Relaxed crystal structures

Nd6RuO12 (R-3), relaxed in r2SCAN:
{"group": "R-3", "cell": {"a": 10.115, "c": 9.724}, "sites": [["Nd", "18f", 0.0475, 0.2577, 0.6459], ["Ru", "3a", 0, 0, 0], ["O", "18f", 0.0377, 0.2264, 0.4037], ["O", "18f", 0.0418, 0.1797, 0.8926]]}

Ag6CuF12 (R-3), relaxed in r2SCAN:
{"group": "R-3", "cell": {"a": 10.085, "c": 9.172}, "sites": [["Ag", "18f", 0.0511, 0.2531, 0.6573], ["Cu", "3a", 0, 0, 0], ["F", "18f", 0.019, 0.2382, 0.4072], ["F", "18f", 0.0471, 0.1762, 0.8844]]}

Y6RuO12 (R-3), relaxed in r2SCAN:
{"group": "R-3", "cell": {"a": 9.738, "c": 9.327}, "sites": [["Y", "18f", 0.0433, 0.2554, 0.6447], ["Ru", "3a", 0, 0, 0], ["O", "18f", 0.0327, 0.2241, 0.401], ["O", "18f", 0.0406, 0.1847, 0.889]]}
